Relaxed structures from a DFT study of an adlayer of CH3C on Rh(211)

They can include metastable forms and reference structures, such as a clean host or a free molecule. Learned potentials proposed many of the starting structures, and made any amorphous part.

A slab (C2H3Rh72), relaxed in rev-vdW-DF2 with the first 36 atoms held:
77
Lattice="10.4379 0 0 -2.0876 10.227 0 0 0 25" pbc="T T F"
Rh 9.394 0.852 6
Rh 7.307 2.557 6
Rh 5.219 4.261 6
Rh 3.131 5.966 6
Rh 1.044 7.67 6
Rh -1.044 9.375 6
Rh 3.479 0 6.778
Rh 1.392 1.704 6.778
Rh -0.696 3.409 6.778
Rh 7.654 5.114 6.778
Rh 5.567 6.818 6.778
Rh 3.479 8.523 6.778
Rh 5.915 0.852 7.556
Rh 3.827 2.557 7.556
Rh 1.74 4.261 7.556
Rh -0.348 5.966 7.556
Rh 8.002 7.67 7.556
Rh 5.915 9.375 7.556
Rh 0 0 8.334
Rh 8.35 1.704 8.334
Rh 6.263 3.409 8.334
Rh 4.175 5.114 8.334
Rh 2.088 6.818 8.334
Rh 0 8.523 8.334
Rh 2.436 0.852 9.112
Rh 0.348 2.557 9.112
Rh 8.698 4.261 9.112
Rh 6.611 5.966 9.112
Rh 4.523 7.67 9.112
Rh 2.436 9.375 9.112
Rh 6.959 0 9.89
Rh 4.871 1.704 9.89
Rh 2.783 3.409 9.89
Rh 0.696 5.114 9.89
Rh -1.392 6.818 9.89
Rh 6.959 8.523 9.89
Rh 9.386 0.842 10.66
Rh 7.295 2.542 10.659
Rh 5.205 4.249 10.656
Rh 3.124 5.956 10.654
Rh 1.035 7.655 10.656
Rh -1.056 9.361 10.659
Rh 1.379 1.687 11.406
Rh 9.727 3.393 11.405
Rh 7.633 5.088 11.392
Rh 5.55 6.799 11.394
Rh 3.464 8.503 11.394
Rh 1.371 10.201 11.392
Rh 5.913 0.849 12.178
Rh 3.812 2.552 12.172
Rh 1.744 4.267 12.177
Rh -0.35 5.95 12.172
Rh 8 7.668 12.178
Rh 5.914 9.374 12.178
Rh 6.247 3.404 13.033
Rh 4.169 5.12 13.03
Rh 2.095 6.813 13.03
Rh -0.001 8.506 13.033
Rh 8.348 1.707 13.052
Rh -2.085 10.225 13.052
Rh 2.445 0.802 13.686
Rh 8.647 4.26 13.686
Rh 6.598 5.96 13.694
Rh 4.52 7.666 13.701
Rh 2.433 9.362 13.694
Rh 0.305 2.504 13.761
Rh 4.833 1.657 14.416
Rh 9.007 6.771 14.416
Rh 6.924 8.481 14.416
Rh 4.837 10.185 14.416
Rh 2.81 3.359 14.485
Rh 0.642 5.129 14.485
C 1.045 3.411 15.366
C 0.751 3.05 16.788
H 1.036 2.004 16.988
H -0.325 3.162 17.001
H 1.313 3.701 17.478

A slab (C2H3Rh72), relaxed in rev-vdW-DF2 with the first 36 atoms held:
77
Lattice="10.4379 0 0 -2.0876 10.227 0 0 0 25" pbc="T T F"
Rh 9.394 0.852 6
Rh 7.307 2.557 6
Rh 5.219 4.261 6
Rh 3.131 5.966 6
Rh 1.044 7.67 6
Rh -1.044 9.375 6
Rh 3.479 0 6.778
Rh 1.392 1.704 6.778
Rh -0.696 3.409 6.778
Rh 7.654 5.114 6.778
Rh 5.567 6.818 6.778
Rh 3.479 8.523 6.778
Rh 5.915 0.852 7.556
Rh 3.827 2.557 7.556
Rh 1.74 4.261 7.556
Rh -0.348 5.966 7.556
Rh 8.002 7.67 7.556
Rh 5.915 9.375 7.556
Rh 0 0 8.334
Rh 8.35 1.704 8.334
Rh 6.263 3.409 8.334
Rh 4.175 5.114 8.334
Rh 2.088 6.818 8.334
Rh 0 8.523 8.334
Rh 2.436 0.852 9.112
Rh 0.348 2.557 9.112
Rh 8.698 4.261 9.112
Rh 6.611 5.966 9.112
Rh 4.523 7.67 9.112
Rh 2.436 9.375 9.112
Rh 6.959 0 9.89
Rh 4.871 1.704 9.89
Rh 2.783 3.409 9.89
Rh 0.696 5.114 9.89
Rh -1.392 6.818 9.89
Rh 6.959 8.523 9.89
Rh 3.125 5.96 10.649
Rh 1.039 7.663 10.649
Rh 9.385 0.841 10.661
Rh 7.298 2.546 10.661
Rh 5.206 4.248 10.652
Rh -1.054 9.359 10.652
Rh 1.362 1.68 11.399
Rh 9.729 3.393 11.391
Rh 7.637 5.079 11.399
Rh 5.549 6.791 11.397
Rh 3.462 8.501 11.391
Rh 1.369 10.204 11.397
Rh 5.917 0.849 12.184
Rh 3.821 2.552 12.172
Rh 1.731 4.267 12.172
Rh -0.34 5.959 12.172
Rh 7.999 7.663 12.172
Rh 5.911 9.377 12.184
Rh 6.227 3.414 13.02
Rh 4.168 5.112 13.041
Rh 2.087 6.818 13.038
Rh 0.001 8.515 13.041
Rh -2.076 10.193 13.02
Rh 8.33 1.68 13.111
Rh 2.422 0.84 13.701
Rh 6.602 5.951 13.701
Rh 4.509 7.65 13.691
Rh 2.419 9.357 13.691
Rh 0.378 2.543 13.79
Rh 8.679 4.288 13.79
Rh 4.83 1.651 14.414
Rh 2.765 3.37 14.415
Rh 0.712 5.133 14.426
Rh 9.012 6.792 14.415
Rh 6.915 8.471 14.413
Rh 4.8 10.14 14.435
C 9.068 2.583 14.723
C 8.829 2.289 16.165
H 9.14 1.257 16.4
H 7.758 2.398 16.406
H 9.404 2.981 16.805

A slab (C2H3Rh72), relaxed in rev-vdW-DF2 with the first 36 atoms held:
77
Lattice="10.4379 0 0 -2.0876 10.227 0 0 0 25" pbc="T T F"
Rh 9.394 0.852 6
Rh 7.307 2.557 6
Rh 5.219 4.261 6
Rh 3.131 5.966 6
Rh 1.044 7.67 6
Rh -1.044 9.375 6
Rh 3.479 0 6.778
Rh 1.392 1.704 6.778
Rh -0.696 3.409 6.778
Rh 7.654 5.114 6.778
Rh 5.567 6.818 6.778
Rh 3.479 8.523 6.778
Rh 5.915 0.852 7.556
Rh 3.827 2.557 7.556
Rh 1.74 4.261 7.556
Rh -0.348 5.966 7.556
Rh 8.002 7.67 7.556
Rh 5.915 9.375 7.556
Rh 0 0 8.334
Rh 8.35 1.704 8.334
Rh 6.263 3.409 8.334
Rh 4.175 5.114 8.334
Rh 2.088 6.818 8.334
Rh 0 8.523 8.334
Rh 2.436 0.852 9.112
Rh 0.348 2.557 9.112
Rh 8.698 4.261 9.112
Rh 6.611 5.966 9.112
Rh 4.523 7.67 9.112
Rh 2.436 9.375 9.112
Rh 6.959 0 9.89
Rh 4.871 1.704 9.89
Rh 2.783 3.409 9.89
Rh 0.696 5.114 9.89
Rh -1.392 6.818 9.89
Rh 6.959 8.523 9.89
Rh 9.38 0.839 10.656
Rh 7.295 2.544 10.652
Rh 5.209 4.249 10.653
Rh 3.121 5.951 10.652
Rh 1.033 7.654 10.656
Rh -1.059 9.356 10.655
Rh 1.368 1.677 11.4
Rh 9.723 3.385 11.393
Rh 7.629 5.083 11.401
Rh 5.542 6.787 11.401
Rh 3.459 8.499 11.393
Rh 1.37 10.198 11.4
Rh 3.815 2.542 12.149
Rh 5.909 0.851 12.178
Rh 1.74 4.255 12.178
Rh -0.346 5.96 12.179
Rh 8.001 7.669 12.173
Rh 5.909 9.376 12.179
Rh -0.001 0.003 13.038
Rh 8.324 1.711 13.034
Rh 2.1 6.793 13.034
Rh 0.004 8.522 13.038
Rh 6.253 3.437 13.116
Rh 4.205 5.11 13.117
Rh 2.418 0.831 13.692
Rh 0.313 2.533 13.688
Rh 8.713 4.253 13.701
Rh 6.652 6.016 13.708
Rh 4.512 7.682 13.701
Rh 2.42 9.336 13.688
Rh 4.834 1.682 14.425
Rh 2.769 3.368 14.426
Rh 0.668 5.048 14.413
Rh 9.043 6.791 14.416
Rh 6.933 8.514 14.416
Rh 4.813 10.187 14.413
C 4.826 3.78 14.651
H 5.988 5.138 15.902
C 5.256 4.306 16.003
H 5.743 3.518 16.602
H 4.395 4.701 16.57

A slab (C2H3Rh72), relaxed in rev-vdW-DF2 with the first 36 atoms held:
77
Lattice="10.4379 0 0 -2.0876 10.227 0 0 0 25" pbc="T T F"
Rh 9.394 0.852 6
Rh 7.307 2.557 6
Rh 5.219 4.261 6
Rh 3.131 5.966 6
Rh 1.044 7.67 6
Rh -1.044 9.375 6
Rh 3.479 0 6.778
Rh 1.392 1.704 6.778
Rh -0.696 3.409 6.778
Rh 7.654 5.114 6.778
Rh 5.567 6.818 6.778
Rh 3.479 8.523 6.778
Rh 5.915 0.852 7.556
Rh 3.827 2.557 7.556
Rh 1.74 4.261 7.556
Rh -0.348 5.966 7.556
Rh 8.002 7.67 7.556
Rh 5.915 9.375 7.556
Rh 0 0 8.334
Rh 8.35 1.704 8.334
Rh 6.263 3.409 8.334
Rh 4.175 5.114 8.334
Rh 2.088 6.818 8.334
Rh 0 8.523 8.334
Rh 2.436 0.852 9.112
Rh 0.348 2.557 9.112
Rh 8.698 4.261 9.112
Rh 6.611 5.966 9.112
Rh 4.523 7.67 9.112
Rh 2.436 9.375 9.112
Rh 6.959 0 9.89
Rh 4.871 1.704 9.89
Rh 2.783 3.409 9.89
Rh 0.696 5.114 9.89
Rh -1.392 6.818 9.89
Rh 6.959 8.523 9.89
Rh 9.386 0.842 10.66
Rh 7.295 2.542 10.658
Rh 5.205 4.249 10.656
Rh 3.123 5.956 10.653
Rh 1.035 7.655 10.656
Rh -1.056 9.361 10.658
Rh 1.379 1.686 11.405
Rh 9.727 3.393 11.405
Rh 7.633 5.088 11.391
Rh 5.55 6.799 11.393
Rh 3.464 8.502 11.393
Rh 1.371 10.201 11.391
Rh 5.913 0.849 12.176
Rh 3.812 2.552 12.171
Rh 1.743 4.266 12.179
Rh -0.35 5.95 12.171
Rh 7.999 7.668 12.176
Rh 5.913 9.373 12.176
Rh 8.347 1.706 13.05
Rh 6.246 3.403 13.032
Rh 4.168 5.12 13.03
Rh 2.095 6.813 13.03
Rh -0.002 8.505 13.032
Rh -2.086 10.224 13.05
Rh 2.444 0.8 13.686
Rh 8.645 4.26 13.686
Rh 6.598 5.96 13.693
Rh 4.52 7.666 13.7
Rh 2.432 9.361 13.693
Rh 0.304 2.503 13.758
Rh 4.834 1.654 14.416
Rh 9.005 6.772 14.416
Rh 6.923 8.48 14.415
Rh 4.837 10.184 14.415
Rh 2.817 3.36 14.485
Rh 0.641 5.137 14.486
C 1.051 3.417 15.357
H 0.036 2.229 16.831
C 0.759 3.061 16.782
H 1.68 2.748 17.303
H 0.331 3.922 17.323

A slab (C2H3Rh72), relaxed in rev-vdW-DF2 with the first 36 atoms held:
77
Lattice="10.4379 0 0 -2.0876 10.227 0 0 0 25" pbc="T T F"
Rh 9.394 0.852 6
Rh 7.307 2.557 6
Rh 5.219 4.261 6
Rh 3.131 5.966 6
Rh 1.044 7.67 6
Rh -1.044 9.375 6
Rh 3.479 0 6.778
Rh 1.392 1.704 6.778
Rh -0.696 3.409 6.778
Rh 7.654 5.114 6.778
Rh 5.567 6.818 6.778
Rh 3.479 8.523 6.778
Rh 5.915 0.852 7.556
Rh 3.827 2.557 7.556
Rh 1.74 4.261 7.556
Rh -0.348 5.966 7.556
Rh 8.002 7.67 7.556
Rh 5.915 9.375 7.556
Rh 0 0 8.334
Rh 8.35 1.704 8.334
Rh 6.263 3.409 8.334
Rh 4.175 5.114 8.334
Rh 2.088 6.818 8.334
Rh 0 8.523 8.334
Rh 2.436 0.852 9.112
Rh 0.348 2.557 9.112
Rh 8.698 4.261 9.112
Rh 6.611 5.966 9.112
Rh 4.523 7.67 9.112
Rh 2.436 9.375 9.112
Rh 6.959 0 9.89
Rh 4.871 1.704 9.89
Rh 2.783 3.409 9.89
Rh 0.696 5.114 9.89
Rh -1.392 6.818 9.89
Rh 6.959 8.523 9.89
Rh 9.384 0.838 10.652
Rh 7.296 2.541 10.656
Rh 5.204 4.242 10.655
Rh 3.118 5.952 10.656
Rh 1.032 7.657 10.652
Rh -1.054 9.362 10.653
Rh 1.366 1.674 11.401
Rh 9.722 3.385 11.393
Rh 7.633 5.085 11.4
Rh 5.543 6.791 11.4
Rh 3.46 8.498 11.393
Rh 1.367 10.196 11.401
Rh 7.99 7.655 12.149
Rh 5.917 0.847 12.179
Rh 3.826 2.555 12.173
Rh 1.734 4.263 12.179
Rh -0.354 5.965 12.178
Rh 5.915 9.369 12.178
Rh 8.363 1.68 13.034
Rh 6.267 3.408 13.038
Rh 4.174 5.117 13.038
Rh 2.061 6.825 13.034
Rh -0.01 8.551 13.117
Rh -2.058 10.223 13.117
Rh 2.477 0.903 13.708
Rh 0.337 2.569 13.701
Rh 8.682 4.223 13.688
Rh 6.593 5.944 13.692
Rh 4.489 7.647 13.688
Rh 2.45 9.366 13.701
Rh 4.868 1.678 14.416
Rh 2.758 3.401 14.416
Rh 0.638 5.074 14.413
Rh 9.009 6.795 14.425
Rh 6.944 8.482 14.425
Rh 4.843 10.162 14.413
C -1.436 8.893 14.652
H 1.771 0.059 15.904
C -1.006 9.418 16.004
H -0.471 8.645 16.581
H -1.874 9.763 16.593

A slab (C6H9Rh72), relaxed in rev-vdW-DF2 with the first 36 atoms held:
87
Lattice="10.4379 0 0 -2.0876 10.227 0 0 0 25" pbc="T T F"
Rh 9.394 0.852 6
Rh 7.307 2.557 6
Rh 5.219 4.261 6
Rh 3.131 5.966 6
Rh 1.044 7.67 6
Rh -1.044 9.375 6
Rh 3.479 0 6.778
Rh 1.392 1.704 6.778
Rh -0.696 3.409 6.778
Rh 7.654 5.114 6.778
Rh 5.567 6.818 6.778
Rh 3.479 8.523 6.778
Rh 5.915 0.852 7.556
Rh 3.827 2.557 7.556
Rh 1.74 4.261 7.556
Rh -0.348 5.966 7.556
Rh 8.002 7.67 7.556
Rh 5.915 9.375 7.556
Rh 0 0 8.334
Rh 8.35 1.704 8.334
Rh 6.263 3.409 8.334
Rh 4.175 5.114 8.334
Rh 2.088 6.818 8.334
Rh 0 8.523 8.334
Rh 2.436 0.852 9.112
Rh 0.348 2.557 9.112
Rh 8.698 4.261 9.112
Rh 6.611 5.966 9.112
Rh 4.523 7.67 9.112
Rh 2.436 9.375 9.112
Rh 6.959 0 9.89
Rh 4.871 1.704 9.89
Rh 2.783 3.409 9.89
Rh 0.696 5.114 9.89
Rh -1.392 6.818 9.89
Rh 6.959 8.523 9.89
Rh 3.125 5.954 10.648
Rh 9.387 0.841 10.655
Rh 7.301 2.551 10.651
Rh 5.216 4.261 10.651
Rh 1.035 7.659 10.663
Rh -1.05 9.368 10.662
Rh 1.387 1.685 11.407
Rh 9.727 3.389 11.407
Rh 7.641 5.097 11.402
Rh 5.554 6.808 11.408
Rh 3.453 8.502 11.396
Rh 1.38 10.216 11.39
Rh 5.906 0.858 12.174
Rh 3.823 2.55 12.171
Rh 1.742 4.261 12.173
Rh -0.366 5.946 12.177
Rh 8.011 7.673 12.185
Rh 5.908 9.358 12.17
Rh 10.414 0 13.023
Rh 8.345 1.694 13.046
Rh 6.252 3.406 13.041
Rh 4.17 5.116 13.039
Rh 2.098 6.776 13.002
Rh -0.024 8.48 13.103
Rh 8.664 4.217 13.676
Rh 4.473 7.672 13.701
Rh 2.436 0.84 13.779
Rh 0.309 2.491 13.77
Rh 6.547 5.908 13.768
Rh 2.466 9.36 13.794
Rh 4.885 1.721 14.434
Rh 4.852 10.188 14.421
Rh 2.806 3.365 14.488
Rh 0.646 5.118 14.487
Rh 9.02 6.726 14.505
Rh 6.895 8.52 14.489
C 0.719 9.37 14.722
C 1.043 3.402 15.381
C 7.256 6.803 15.397
C 0.477 9.087 16.167
H 0.766 8.048 16.407
H -0.594 9.215 16.405
C 0.739 3.017 16.794
C 6.92 6.432 16.806
H 1.067 9.771 16.802
H 1.05 1.977 16.989
H -0.343 3.097 16.994
H 7.183 5.379 17.002
H 5.841 6.559 16.994
H 1.272 3.677 17.5
H 7.473 7.067 17.519

A slab (C6H9Rh72), relaxed in rev-vdW-DF2 with the first 36 atoms held:
87
Lattice="10.4379 0 0 -2.0876 10.227 0 0 0 25" pbc="T T F"
Rh 9.394 0.852 6
Rh 7.307 2.557 6
Rh 5.219 4.261 6
Rh 3.131 5.966 6
Rh 1.044 7.67 6
Rh -1.044 9.375 6
Rh 3.479 0 6.778
Rh 1.392 1.704 6.778
Rh -0.696 3.409 6.778
Rh 7.654 5.114 6.778
Rh 5.567 6.818 6.778
Rh 3.479 8.523 6.778
Rh 5.915 0.852 7.556
Rh 3.827 2.557 7.556
Rh 1.74 4.261 7.556
Rh -0.348 5.966 7.556
Rh 8.002 7.67 7.556
Rh 5.915 9.375 7.556
Rh 0 0 8.334
Rh 8.35 1.704 8.334
Rh 6.263 3.409 8.334
Rh 4.175 5.114 8.334
Rh 2.088 6.818 8.334
Rh 0 8.523 8.334
Rh 2.436 0.852 9.112
Rh 0.348 2.557 9.112
Rh 8.698 4.261 9.112
Rh 6.611 5.966 9.112
Rh 4.523 7.67 9.112
Rh 2.436 9.375 9.112
Rh 6.959 0 9.89
Rh 4.871 1.704 9.89
Rh 2.783 3.409 9.89
Rh 0.696 5.114 9.89
Rh -1.392 6.818 9.89
Rh 6.959 8.523 9.89
Rh 9.381 0.845 10.659
Rh 7.297 2.545 10.652
Rh 5.207 4.247 10.651
Rh 3.122 5.954 10.652
Rh 1.04 7.656 10.659
Rh -1.059 9.357 10.658
Rh 1.376 1.682 11.412
Rh 9.73 3.397 11.406
Rh 7.632 5.084 11.396
Rh 5.542 6.79 11.396
Rh 3.47 8.508 11.406
Rh 1.373 10.207 11.412
Rh 5.917 0.854 12.172
Rh 3.803 2.526 12.158
Rh 1.741 4.264 12.172
Rh -0.346 5.949 12.173
Rh 8.001 7.668 12.175
Rh 5.898 9.373 12.173
Rh 10.426 0 13.039
Rh 8.317 1.722 13.039
Rh 2.112 6.789 13.039
Rh 0.003 8.511 13.039
Rh 6.243 3.427 13.092
Rh 4.197 5.097 13.092
Rh 2.398 0.806 13.684
Rh 8.669 4.271 13.697
Rh 6.653 6.017 13.711
Rh 4.538 7.643 13.698
Rh 0.275 2.494 13.761
Rh 2.389 9.291 13.761
Rh 9.044 6.788 14.422
Rh 6.93 8.514 14.422
Rh 4.837 1.701 14.494
Rh 2.786 3.375 14.494
Rh 0.642 5.114 14.488
Rh 4.883 10.175 14.488
C 4.844 3.803 14.648
C 1.002 3.384 15.375
C 3.116 10.182 15.375
H 6.013 5.188 15.862
C 5.289 4.35 15.988
H 5.797 3.577 16.59
H 4.435 4.748 16.564
C 0.689 3.034 16.795
C 2.837 9.806 16.796
H 0.951 1.983 17.001
H -0.387 3.168 16.999
H 3.185 8.781 17.002
H 1.755 9.852 17.002
H 5.44 0.264 17.49
H 1.255 3.677 17.491

A slab (C6H9Rh72), relaxed in rev-vdW-DF2 with the first 36 atoms held:
87
Lattice="10.4379 0 0 -2.0876 10.227 0 0 0 25" pbc="T T F"
Rh 9.394 0.852 6
Rh 7.307 2.557 6
Rh 5.219 4.261 6
Rh 3.131 5.966 6
Rh 1.044 7.67 6
Rh -1.044 9.375 6
Rh 3.479 0 6.778
Rh 1.392 1.704 6.778
Rh -0.696 3.409 6.778
Rh 7.654 5.114 6.778
Rh 5.567 6.818 6.778
Rh 3.479 8.523 6.778
Rh 5.915 0.852 7.556
Rh 3.827 2.557 7.556
Rh 1.74 4.261 7.556
Rh -0.348 5.966 7.556
Rh 8.002 7.67 7.556
Rh 5.915 9.375 7.556
Rh 0 0 8.334
Rh 8.35 1.704 8.334
Rh 6.263 3.409 8.334
Rh 4.175 5.114 8.334
Rh 2.088 6.818 8.334
Rh 0 8.523 8.334
Rh 2.436 0.852 9.112
Rh 0.348 2.557 9.112
Rh 8.698 4.261 9.112
Rh 6.611 5.966 9.112
Rh 4.523 7.67 9.112
Rh 2.436 9.375 9.112
Rh 6.959 0 9.89
Rh 4.871 1.704 9.89
Rh 2.783 3.409 9.89
Rh 0.696 5.114 9.89
Rh -1.392 6.818 9.89
Rh 6.959 8.523 9.89
Rh 1.042 7.67 10.646
Rh -1.046 9.367 10.644
Rh 9.39 0.85 10.654
Rh 7.303 2.549 10.656
Rh 5.212 4.25 10.66
Rh 3.128 5.963 10.656
Rh 1.364 1.681 11.396
Rh 9.73 3.399 11.394
Rh 7.63 5.083 11.407
Rh 5.553 6.8 11.394
Rh 3.47 8.5 11.408
Rh 1.376 10.209 11.411
Rh 5.924 0.853 12.179
Rh 3.818 2.542 12.172
Rh 1.736 4.266 12.181
Rh -0.343 5.961 12.165
Rh 7.994 7.671 12.165
Rh 5.909 9.369 12.175
Rh 6.252 3.38 12.994
Rh 2.057 6.825 13.029
Rh 8.349 10.188 13.013
Rh 8.326 1.676 13.106
Rh 4.149 5.066 13.104
Rh -0.006 8.52 13.054
Rh 2.376 0.835 13.693
Rh 0.359 2.535 13.794
Rh 8.687 4.292 13.802
Rh 6.643 5.951 13.799
Rh 4.513 7.641 13.779
Rh 2.381 9.309 13.77
Rh 2.728 3.321 14.439
Rh 0.707 5.121 14.43
Rh 9.03 6.794 14.418
Rh 6.963 8.531 14.431
Rh 4.803 1.7 14.489
Rh 4.858 10.143 14.505
C 9.052 2.578 14.728
C 4.894 5.949 14.727
C 3.095 10.215 15.393
C 8.809 2.282 16.17
C 4.644 5.655 16.167
H 9.092 1.239 16.399
H 7.74 2.416 16.41
H 4.964 4.626 16.409
H 3.566 5.746 16.395
H 9.402 2.956 16.811
H 5.203 6.356 16.81
C 2.777 9.842 16.806
H 3.059 8.794 17.003
H 1.698 9.954 17.004
H 5.416 0.26 17.513

A slab (C6H9Rh72), relaxed in rev-vdW-DF2 with the first 36 atoms held:
87
Lattice="10.4379 0 0 -2.0876 10.227 0 0 0 25" pbc="T T F"
Rh 9.394 0.852 6
Rh 7.307 2.557 6
Rh 5.219 4.261 6
Rh 3.131 5.966 6
Rh 1.044 7.67 6
Rh -1.044 9.375 6
Rh 3.479 0 6.778
Rh 1.392 1.704 6.778
Rh -0.696 3.409 6.778
Rh 7.654 5.114 6.778
Rh 5.567 6.818 6.778
Rh 3.479 8.523 6.778
Rh 5.915 0.852 7.556
Rh 3.827 2.557 7.556
Rh 1.74 4.261 7.556
Rh -0.348 5.966 7.556
Rh 8.002 7.67 7.556
Rh 5.915 9.375 7.556
Rh 0 0 8.334
Rh 8.35 1.704 8.334
Rh 6.263 3.409 8.334
Rh 4.175 5.114 8.334
Rh 2.088 6.818 8.334
Rh 0 8.523 8.334
Rh 2.436 0.852 9.112
Rh 0.348 2.557 9.112
Rh 8.698 4.261 9.112
Rh 6.611 5.966 9.112
Rh 4.523 7.67 9.112
Rh 2.436 9.375 9.112
Rh 6.959 0 9.89
Rh 4.871 1.704 9.89
Rh 2.783 3.409 9.89
Rh 0.696 5.114 9.89
Rh -1.392 6.818 9.89
Rh 6.959 8.523 9.89
Rh 9.391 0.844 10.649
Rh 7.299 2.552 10.649
Rh 5.216 4.254 10.65
Rh 3.125 5.953 10.665
Rh 1.032 7.662 10.665
Rh -1.05 9.37 10.65
Rh 1.384 1.691 11.407
Rh 9.722 3.384 11.388
Rh 7.643 5.104 11.407
Rh 5.547 6.806 11.41
Rh 3.464 8.504 11.391
Rh 1.384 10.206 11.41
Rh 5.909 0.843 12.172
Rh 3.832 2.558 12.175
Rh 1.736 4.248 12.18
Rh -0.36 5.96 12.181
Rh 8.003 7.676 12.175
Rh 5.907 9.367 12.172
Rh 0.003 0.004 13.038
Rh 8.336 1.687 13.02
Rh 6.266 3.412 13.038
Rh 4.197 5.078 13.02
Rh -0.04 8.537 13.019
Rh 2.048 6.77 13.103
Rh 0.299 2.54 13.686
Rh 8.692 4.21 13.686
Rh 2.396 0.801 13.774
Rh 6.568 5.916 13.774
Rh 4.516 7.66 13.781
Rh 2.426 9.366 13.78
Rh 6.969 0.013 14.435
Rh 0.617 5.017 14.445
Rh 4.896 1.669 14.49
Rh 2.721 3.423 14.497
Rh -1.366 6.76 14.498
Rh 6.919 8.54 14.49
C 2.779 7.666 14.722
C 3.134 1.711 15.382
C 7.311 6.822 15.382
C 2.54 7.376 16.166
H 2.834 6.337 16.401
H 1.469 7.497 16.408
C 2.838 1.338 16.801
C 7.002 6.456 16.799
H 3.128 8.062 16.8
H 3.121 0.289 16.99
H 1.762 1.45 17.014
H 7.327 5.425 17.013
H 5.917 6.522 16.986
H 3.401 1.98 17.499
H 7.516 7.136 17.499

A slab (C8H12Rh72), relaxed in rev-vdW-DF2 with the first 36 atoms held:
92
Lattice="10.4379 0 0 -2.0876 10.227 0 0 0 25" pbc="T T F"
Rh 9.394 0.852 6
Rh 7.307 2.557 6
Rh 5.219 4.261 6
Rh 3.131 5.966 6
Rh 1.044 7.67 6
Rh -1.044 9.375 6
Rh 3.479 0 6.778
Rh 1.392 1.704 6.778
Rh -0.696 3.409 6.778
Rh 7.654 5.114 6.778
Rh 5.567 6.818 6.778
Rh 3.479 8.523 6.778
Rh 5.915 0.852 7.556
Rh 3.827 2.557 7.556
Rh 1.74 4.261 7.556
Rh -0.348 5.966 7.556
Rh 8.002 7.67 7.556
Rh 5.915 9.375 7.556
Rh 0 0 8.334
Rh 8.35 1.704 8.334
Rh 6.263 3.409 8.334
Rh 4.175 5.114 8.334
Rh 2.088 6.818 8.334
Rh 0 8.523 8.334
Rh 2.436 0.852 9.112
Rh 0.348 2.557 9.112
Rh 8.698 4.261 9.112
Rh 6.611 5.966 9.112
Rh 4.523 7.67 9.112
Rh 2.436 9.375 9.112
Rh 6.959 0 9.89
Rh 4.871 1.704 9.89
Rh 2.783 3.409 9.89
Rh 0.696 5.114 9.89
Rh -1.392 6.818 9.89
Rh 6.959 8.523 9.89
Rh 9.386 0.847 10.647
Rh 7.304 2.549 10.644
Rh 5.209 4.255 10.646
Rh 3.128 5.956 10.65
Rh 1.033 7.654 10.662
Rh -1.057 9.369 10.665
Rh 1.38 1.683 11.408
Rh 9.728 3.384 11.416
Rh 7.63 5.085 11.39
Rh 5.554 6.808 11.406
Rh 3.458 8.51 11.415
Rh 1.374 10.206 11.396
Rh 5.899 0.833 12.152
Rh 3.819 2.544 12.177
Rh 1.747 4.26 12.177
Rh -0.349 5.954 12.179
Rh 7.989 7.669 12.18
Rh 5.916 9.379 12.172
Rh 10.376 0.028 13.024
Rh 4.189 5.1 13.035
Rh 2.114 6.783 13.013
Rh 8.336 1.729 13.123
Rh 6.283 3.396 13.071
Rh -0.04 8.478 13.094
Rh 8.699 4.304 13.694
Rh 6.607 5.936 13.689
Rh 2.401 0.827 13.777
Rh 0.329 2.515 13.789
Rh 4.472 7.599 13.769
Rh 2.414 9.353 13.781
Rh 4.888 1.718 14.445
Rh 8.976 6.757 14.447
Rh 6.918 -0.001 14.504
Rh 2.826 3.361 14.49
Rh 0.661 5.137 14.5
Rh 6.966 8.466 14.497
C 6.92 2.11 14.658
C 0.682 9.362 14.726
C 1.072 3.428 15.394
C 5.204 8.481 15.386
H 7.937 3.602 15.886
C 7.34 2.669 16.003
C 0.444 9.06 16.167
H 0.762 8.028 16.399
H -0.631 9.152 16.405
H 7.963 1.944 16.555
H 6.462 2.928 16.619
C 0.812 3.06 16.822
C 4.916 8.104 16.805
H 1.01 9.759 16.806
H 0.987 1.983 16.982
H 5.26 7.076 17.01
H 3.832 8.152 17.004
H -0.23 3.288 17.102
H 1.48 3.623 17.497
H 5.428 8.786 17.505
